Relaxed structures: P-3m1 MgI2(0001) on F-43m CuI(110)

10 cells of MgI2(0001) on 6 of CuI(110), with [1-100] along [1-1-2]; the film is strained by +1.8% and −0.2% in the plane and −0.2% along its normal. The learned potential PET-MAD placed the film on the substrate, for up to three pairs of terminations. DFT then relaxed up to 6 Å on each side of the interface, with the rest of the substrate held and the rest of the film rigid, and the same atoms of each slab alone.

The interface (54 Cu, 114 I and 30 Mg atoms), relaxed in r2SCAN+rVV10:
198
Lattice="4.2321 5.9851 0 -16.9285 11.9703 0 0 0 51.2" pbc="T T F"
I -6.365 7.417 6.729
I -2.132 7.417 6.729
I 2.1 7.417 6.729
I -14.829 13.402 6.729
I -10.597 13.402 6.729
I -6.365 13.402 6.729
Cu -0.018 0.667 7.921
Cu -8.482 6.653 7.921
Cu -4.25 6.653 7.921
Cu -0.018 6.653 7.921
Cu -12.714 12.638 7.921
Cu -8.482 12.638 7.921
Cu -2.095 2.717 8.912
Cu -10.559 8.703 8.912
Cu -6.327 8.703 8.912
Cu -2.095 8.703 8.912
Cu -14.791 14.688 8.912
Cu -10.559 14.688 8.912
I -4.219 4.346 9.044
I 0.013 4.346 9.044
I -12.683 10.332 9.044
I -8.451 10.332 9.044
I -4.219 10.332 9.044
I -12.683 16.317 9.044
Cu -4.226 5.941 11.045
Cu 0.006 5.941 11.045
Cu -12.69 11.926 11.045
Cu -8.458 11.926 11.045
Cu -4.226 11.926 11.045
Cu -12.69 17.911 11.045
I -6.344 7.434 11.167
I -2.112 7.434 11.167
I 2.12 7.434 11.167
I -14.808 13.419 11.167
I -10.576 13.419 11.167
I -6.344 13.419 11.167
Cu -2.116 2.993 13.241
Cu 2.116 2.993 13.241
I -4.232 4.489 13.241
I 0 4.489 13.241
Cu -10.58 8.978 13.241
Cu -6.348 8.978 13.241
Cu -2.116 8.978 13.241
I -12.696 10.474 13.241
I -8.464 10.474 13.241
I -4.232 10.474 13.241
Cu -10.58 14.963 13.241
I -12.696 16.459 13.241
Cu 0 0 15.357
I -2.116 1.496 15.357
Cu -8.464 5.985 15.357
Cu -4.232 5.985 15.357
Cu 0 5.985 15.357
I -10.58 7.481 15.357
I -6.348 7.481 15.357
I -2.116 7.481 15.357
Cu -12.696 11.97 15.357
Cu -8.464 11.97 15.357
I -14.812 13.467 15.357
I -10.58 13.467 15.357
Cu -2.116 2.993 17.473
Cu 2.116 2.993 17.473
I -4.232 4.489 17.473
I 0 4.489 17.473
Cu -10.58 8.978 17.473
Cu -6.348 8.978 17.473
Cu -2.116 8.978 17.473
I -12.696 10.474 17.473
I -8.464 10.474 17.473
I -4.232 10.474 17.473
Cu -10.58 14.963 17.473
I -12.696 16.459 17.473
I -6.345 7.4 19.518
I -2.111 7.409 19.519
I 2.114 7.404 19.521
I -14.803 13.395 19.526
I -10.576 13.379 19.511
I -6.347 13.377 19.512
Cu -4.209 5.927 19.679
Cu -8.444 11.902 19.741
Cu -12.676 17.903 19.687
Cu 0.018 5.927 19.76
Cu -12.675 11.913 19.772
Cu -4.208 11.913 19.757
I -0.14 4.247 21.665
I -4.357 4.323 21.657
I -12.81 10.224 21.666
I -8.583 10.23 21.655
I -4.374 10.261 21.679
I -12.798 16.285 21.656
Cu -2.404 2.646 21.8
Cu -10.794 8.58 21.802
Cu -6.582 8.596 21.808
Cu -2.35 8.67 21.771
Cu -15.028 14.637 21.799
Cu -10.835 14.62 21.781
Cu 0.226 6.623 22.572
Cu -8.253 6.667 22.601
Cu -12.435 12.608 22.556
Cu -8.192 12.578 22.62
Cu 0.292 0.606 22.783
Cu -4.018 6.623 22.763
I -6.178 7.304 23.95
I 2.31 7.272 23.884
I -1.889 7.363 23.88
I -14.523 13.342 23.912
I -10.343 13.255 23.858
I -6.15 13.281 23.941
I -5.083 4.901 27.525
I -8.483 7.303 27.499
I -4.66 9.095 27.495
I -11.919 9.699 27.474
I -8.087 11.496 27.46
I -1.721 2.536 27.633
I 2.058 4.313 27.577
I -1.274 6.685 27.632
I -15.314 12.075 27.59
I -11.522 13.894 27.561
Mg -7.078 9.314 29.122
Mg -3.266 11.095 29.149
Mg -10.49 11.68 29.134
Mg -6.672 13.494 29.116
Mg 3.472 6.295 29.249
Mg -3.705 6.908 29.194
Mg 0.111 8.714 29.249
Mg -13.886 14.083 29.227
Mg -10.066 15.871 29.193
Mg -0.308 4.506 29.276
I -6.112 7.125 30.799
I -2.312 8.921 30.843
I -9.483 9.493 30.767
I -5.684 11.302 30.774
I -12.869 11.863 30.831
I -9.054 13.666 30.791
I 0.672 2.304 30.896
I -2.737 4.731 30.886
I 1.095 6.507 30.907
I -12.46 16.066 30.87
I -1.744 2.508 34.349
I 2.065 4.304 34.349
I -5.129 4.902 34.349
I -1.321 6.698 34.349
I -8.515 7.296 34.349
I -4.706 9.092 34.349
I -11.901 9.69 34.349
I -8.092 11.486 34.349
I -15.287 12.084 34.349
I -11.478 13.88 34.349
Mg -0.333 4.503 36.006
Mg 3.476 6.299 36.006
Mg -3.719 6.898 36.006
Mg 0.09 8.693 36.006
Mg -7.104 9.292 36.006
Mg -3.296 11.087 36.006
Mg -10.49 11.686 36.006
Mg -6.681 13.481 36.006
Mg -13.876 14.08 36.006
Mg -10.067 15.875 36.006
I 0.654 2.311 37.66
I -2.731 4.705 37.66
I 1.078 6.5 37.66
I -6.117 7.099 37.66
I -2.308 8.895 37.66
I -9.503 9.493 37.66
I -5.694 11.289 37.66
I -12.888 11.887 37.66
I -9.079 13.683 37.66
I -12.465 16.077 37.66
I -1.748 2.504 41.179
I 2.061 4.3 41.179
I -5.133 4.898 41.179
I -1.324 6.694 41.179
I -8.519 7.292 41.179
I -4.71 9.088 41.179
I -11.905 9.686 41.179
I -8.096 11.482 41.179
I -15.29 12.08 41.179
I -11.481 13.876 41.179
Mg -0.336 4.501 42.83
Mg 3.473 6.296 42.83
Mg -3.721 6.895 42.83
Mg 0.087 8.69 42.83
Mg -7.107 9.289 42.83
Mg -3.298 11.084 42.83
Mg -10.493 11.683 42.83
Mg -6.684 13.478 42.83
Mg -13.879 14.077 42.83
Mg -10.07 15.872 42.83
I 0.65 2.305 44.471
I -2.735 4.699 44.471
I 1.074 6.495 44.471
I -6.121 7.093 44.471
I -2.312 8.889 44.471
I -9.507 9.487 44.471
I -5.698 11.283 44.471
I -12.892 11.881 44.471
I -9.084 13.677 44.471
I -12.469 16.071 44.471

The strained slab of P-3m1 MgI2(0001) alone (60 I and 30 Mg atoms), relaxed in r2SCAN+rVV10:
90
Lattice="4.2321 5.9851 0 -16.9285 11.9703 0 0 0 30.24" pbc="T T F"
I -1.736 2.521 6.657
I 2.073 4.318 6.656
I -5.119 4.917 6.655
I -1.313 6.712 6.657
I -8.505 7.309 6.655
I -4.696 9.105 6.653
I -11.89 9.703 6.655
I -8.082 11.497 6.653
I -15.278 12.098 6.658
I -11.469 13.892 6.657
Mg -0.325 4.519 8.303
Mg 3.486 6.314 8.304
Mg -3.709 6.914 8.302
Mg 0.1 8.708 8.303
Mg -7.093 9.305 8.3
Mg -3.285 11.101 8.302
Mg -10.477 11.699 8.301
Mg -6.67 13.493 8.301
Mg -13.865 14.094 8.302
Mg -10.056 15.888 8.302
I 0.666 2.325 9.953
I -2.724 4.718 9.954
I 1.087 6.512 9.954
I -6.107 7.109 9.954
I -2.298 8.907 9.955
I -9.491 9.503 9.952
I -5.683 11.298 9.953
I -12.876 11.897 9.951
I -9.069 13.693 9.953
I -12.454 16.087 9.952
I -1.744 2.508 13.466
I 2.065 4.304 13.466
I -5.129 4.902 13.466
I -1.321 6.698 13.466
I -8.515 7.296 13.466
I -4.706 9.092 13.466
I -11.901 9.69 13.466
I -8.092 11.486 13.466
I -15.287 12.084 13.466
I -11.478 13.88 13.466
Mg -0.333 4.503 15.122
Mg 3.476 6.299 15.122
Mg -3.719 6.898 15.122
Mg 0.09 8.693 15.122
Mg -7.104 9.292 15.122
Mg -3.296 11.087 15.122
Mg -10.49 11.686 15.122
Mg -6.681 13.481 15.122
Mg -13.876 14.08 15.122
Mg -10.067 15.875 15.122
I 0.654 2.311 16.777
I -2.731 4.705 16.777
I 1.078 6.5 16.777
I -6.117 7.099 16.777
I -2.308 8.895 16.777
I -9.503 9.493 16.777
I -5.694 11.289 16.777
I -12.888 11.887 16.777
I -9.079 13.683 16.777
I -12.465 16.077 16.777
I -1.748 2.504 20.296
I 2.061 4.3 20.296
I -5.133 4.898 20.296
I -1.324 6.694 20.296
I -8.519 7.292 20.296
I -4.71 9.088 20.296
I -11.905 9.686 20.296
I -8.096 11.482 20.296
I -15.29 12.08 20.296
I -11.481 13.876 20.296
Mg -0.336 4.501 21.946
Mg 3.473 6.296 21.946
Mg -3.721 6.895 21.946
Mg 0.087 8.69 21.946
Mg -7.107 9.289 21.946
Mg -3.298 11.084 21.946
Mg -10.493 11.683 21.946
Mg -6.684 13.478 21.946
Mg -13.879 14.077 21.946
Mg -10.07 15.872 21.946
I 0.65 2.305 23.587
I -2.735 4.699 23.587
I 1.074 6.495 23.587
I -6.121 7.093 23.587
I -2.312 8.889 23.587
I -9.507 9.487 23.587
I -5.698 11.283 23.587
I -12.892 11.881 23.587
I -9.084 13.677 23.587
I -12.469 16.071 23.587
